Relaxed structures: Im-3 IrP3(100) on Fd-3m Si(100)

1 cell of IrP3(100) on 4 of Si(100), with [010] along [011]; the film is strained by −4.2% and −4.2% in the plane and +2.6% along its normal. The learned potential PET-MAD placed the film on the substrate, for up to three pairs of terminations. DFT then relaxed up to 6 Å on each side of the interface, with the rest of the substrate held and the rest of the film rigid, and the same atoms of each slab alone.

The interface (8 H, 24 Ir, 72 P and 68 Si atoms), relaxed in r2SCAN+rVV10:
172
Lattice="7.6806 0 0 0 7.6806 0 0 0 61.44" pbc="T T F"
H 1.923 1.66 6.787
H 5.763 1.66 6.787
H 1.923 5.5 6.787
H 5.763 5.5 6.787
H 1.915 3.691 7.937
H 5.755 3.691 7.937
H 1.915 7.531 7.937
H 5.755 7.531 7.937
Si 1.92 2.223 8.161
Si 5.76 2.223 8.161
Si 1.92 6.063 8.161
Si 5.76 6.063 8.161
Si 3.839 1.895 9.452
Si 7.679 1.895 9.452
Si 3.839 5.736 9.452
Si 7.679 5.736 9.452
Si 0 3.818 10.809
Si 3.841 3.818 10.809
Si 0 7.658 10.809
Si 3.841 7.658 10.809
Si 1.92 0.002 12.165
Si 5.76 0.002 12.165
Si 1.92 3.842 12.165
Si 5.76 3.842 12.165
Si 1.92 1.92 13.519
Si 5.76 1.92 13.519
Si 1.92 5.76 13.519
Si 5.76 5.76 13.519
Si 0 1.92 14.877
Si 3.84 1.92 14.877
Si 0 5.76 14.877
Si 3.84 5.76 14.877
Si 0 0 16.235
Si 3.84 0 16.235
Si 0 3.84 16.235
Si 3.84 3.84 16.235
Si 1.92 0 17.593
Si 5.76 0 17.593
Si 1.92 3.84 17.593
Si 5.76 3.84 17.593
Si 1.92 1.92 18.95
Si 5.76 1.92 18.95
Si 1.92 5.76 18.95
Si 5.76 5.76 18.95
Si 0 1.92 20.308
Si 3.84 1.92 20.308
Si 0 5.76 20.308
Si 3.84 5.76 20.308
Si 0 0 21.666
Si 3.84 0 21.666
Si 0 3.84 21.666
Si 3.84 3.84 21.666
Si 1.92 0 23.024
Si 5.76 0 23.024
Si 1.92 3.84 23.024
Si 5.76 3.84 23.024
Si 1.92 1.92 24.381
Si 5.76 1.92 24.381
Si 1.92 5.76 24.381
Si 5.76 5.76 24.381
Si 0.006 1.92 25.749
Si 3.846 1.921 25.748
Si 0.009 5.76 25.686
Si 3.824 5.76 25.79
Si 3.838 0.03 27.149
Si 0.018 3.887 27.059
Si 0.018 7.634 27.059
Si 3.838 3.81 27.15
Si 5.81 3.843 28.449
Si 5.809 7.679 28.449
Si 1.89 0.022 28.506
Si 1.89 3.816 28.507
Si 1.126 1.918 29.726
Si 6.369 1.92 29.725
Si 2.032 5.76 29.811
Si 5.9 5.761 29.841
P 0.22 5.758 31.192
P 3.957 5.758 31.164
P 6.037 0.825 31.823
P 6.037 3.011 31.823
P 1.149 1.917 32.012
P 3.251 1.918 32.095
Ir 0.221 3.901 32.848
Ir 4.118 3.897 32.797
Ir 0.221 7.614 32.848
Ir 4.118 7.619 32.797
P 2.176 4.653 33.728
P 2.176 6.863 33.729
P 4.942 5.758 33.854
P 7.083 5.758 33.867
P 4.872 0.821 34.845
P 4.874 3.014 34.844
P 7.17 0.827 34.856
P 7.171 3.006 34.856
P 2.177 4.628 35.953
P 2.177 6.887 35.953
P 4.936 5.758 36.092
P 7.093 5.758 36.099
Ir 0.257 3.837 36.934
Ir 4.097 3.837 36.934
Ir 0.257 7.678 36.934
Ir 4.097 7.678 36.936
P 1.099 1.919 37.849
P 3.252 1.917 37.847
P 6.015 0.787 37.891
P 6.021 3.049 37.889
P 1.023 4.681 38.992
P 3.317 4.659 38.988
P 3.336 6.835 38.991
P 1.039 6.856 38.99
P 6.013 0.789 40.088
P 1.1 1.919 40.133
P 3.255 1.915 40.134
P 6.022 3.055 40.088
Ir 0.256 3.838 41.049
Ir 4.097 3.838 41.047
Ir 0.257 7.678 41.047
Ir 4.097 7.677 41.047
P 2.175 4.627 42.005
P 4.939 5.759 41.963
P 7.092 5.757 41.96
P 2.181 6.889 42.002
P 4.864 0.841 43.105
P 7.157 0.818 43.102
P 4.879 3.016 43.103
P 7.176 2.994 43.105
P 2.173 4.629 44.202
P 4.94 5.759 44.247
P 7.095 5.755 44.248
P 2.182 6.895 44.201
Ir 0.257 3.837 45.161
Ir 4.097 3.837 45.16
Ir 0.257 7.678 45.161
Ir 4.097 7.678 45.163
P 6.015 0.787 46.118
P 1.099 1.919 46.076
P 3.252 1.917 46.074
P 6.021 3.049 46.116
P 1.023 4.681 47.219
P 3.317 4.659 47.215
P 3.336 6.835 47.218
P 1.039 6.856 47.217
P 6.013 0.789 48.315
P 6.022 3.055 48.315
P 1.1 1.919 48.36
P 3.255 1.915 48.361
Ir 0.256 3.838 49.276
Ir 4.097 3.838 49.274
Ir 0.257 7.678 49.274
Ir 4.097 7.677 49.274
P 4.942 5.758 50.148
P 7.094 5.758 50.148
P 2.179 4.631 50.218
P 2.177 6.887 50.218
P 4.866 0.831 51.357
P 7.168 0.829 51.357
P 4.867 3.006 51.358
P 7.171 3.004 51.358
P 2.176 4.659 52.404
P 4.957 5.755 52.399
P 7.077 5.756 52.402
P 2.177 6.854 52.407
Ir 0.258 3.892 53.355
Ir 4.093 3.894 53.354
Ir 0.257 7.619 53.355
Ir 4.095 7.62 53.351
P 1.171 1.916 54.029
P 3.18 1.917 54.025
P 6.016 0.869 54.211
P 6.016 2.97 54.222
P 1.058 5.756 54.793
P 3.286 5.758 54.792

The strained slab of Im-3 IrP3(100) alone (24 Ir and 72 P atoms), relaxed in r2SCAN+rVV10:
96
Lattice="7.6806 0 0 0 7.6806 0 0 0 38.4" pbc="T T F"
P 1.141 5.756 7.491
P 3.283 5.756 7.492
P 6.052 0.86 8.005
P 6.052 2.97 8.004
P 1.215 1.915 8.162
P 3.209 1.915 8.164
Ir 0.299 3.896 8.903
Ir 4.125 3.896 8.903
Ir 0.298 7.615 8.903
Ir 4.125 7.615 8.904
P 2.212 4.645 9.889
P 4.989 5.756 9.876
P 7.115 5.755 9.875
P 2.212 6.866 9.889
P 4.903 0.821 10.937
P 7.199 0.82 10.936
P 4.905 3.01 10.936
P 7.201 3.009 10.936
P 2.212 4.627 12.09
P 4.974 5.755 12.144
P 7.131 5.755 12.143
P 2.212 6.884 12.091
Ir 0.292 3.834 13.029
Ir 4.132 3.835 13.029
Ir 0.292 7.676 13.029
Ir 4.131 7.676 13.031
P 1.134 1.916 13.945
P 3.287 1.914 13.942
P 6.05 0.784 13.987
P 6.056 3.046 13.984
P 1.058 4.679 15.087
P 3.351 4.656 15.084
P 3.37 6.832 15.087
P 1.074 6.854 15.085
P 6.048 0.786 16.184
P 1.135 1.916 16.229
P 3.289 1.913 16.23
P 6.057 3.052 16.183
Ir 0.291 3.835 17.145
Ir 4.132 3.835 17.143
Ir 0.292 7.675 17.143
Ir 4.132 7.674 17.143
P 2.209 4.625 18.1
P 4.974 5.757 18.058
P 7.127 5.755 18.056
P 2.216 6.886 18.098
P 4.898 0.839 19.201
P 7.191 0.816 19.197
P 4.914 3.014 19.199
P 7.211 2.992 19.2
P 2.208 4.627 20.297
P 4.975 5.757 20.342
P 7.129 5.753 20.343
P 2.217 6.893 20.297
Ir 0.292 3.834 21.256
Ir 4.132 3.835 21.256
Ir 0.292 7.676 21.256
Ir 4.131 7.676 21.258
P 6.05 0.784 22.214
P 1.134 1.916 22.172
P 3.287 1.914 22.169
P 6.056 3.046 22.211
P 1.058 4.679 23.314
P 3.351 4.656 23.311
P 3.37 6.832 23.314
P 1.074 6.854 23.312
P 6.048 0.786 24.411
P 6.057 3.052 24.41
P 1.135 1.916 24.456
P 3.289 1.913 24.457
Ir 0.291 3.835 25.372
Ir 4.132 3.835 25.37
Ir 0.292 7.675 25.369
Ir 4.132 7.674 25.37
P 4.976 5.755 26.243
P 7.129 5.756 26.244
P 2.214 4.629 26.314
P 2.211 6.885 26.313
P 4.901 0.828 27.452
P 7.203 0.826 27.453
P 4.902 3.003 27.453
P 7.205 3.002 27.454
P 2.211 4.657 28.499
P 4.992 5.753 28.494
P 7.111 5.753 28.497
P 2.212 6.852 28.502
Ir 4.127 3.891 29.449
Ir 4.129 7.618 29.447
Ir 0.293 3.889 29.45
Ir 0.292 7.617 29.45
P 1.206 1.913 30.125
P 3.214 1.914 30.121
P 6.051 0.866 30.307
P 6.05 2.968 30.318
P 1.093 5.754 30.889
P 3.32 5.756 30.887
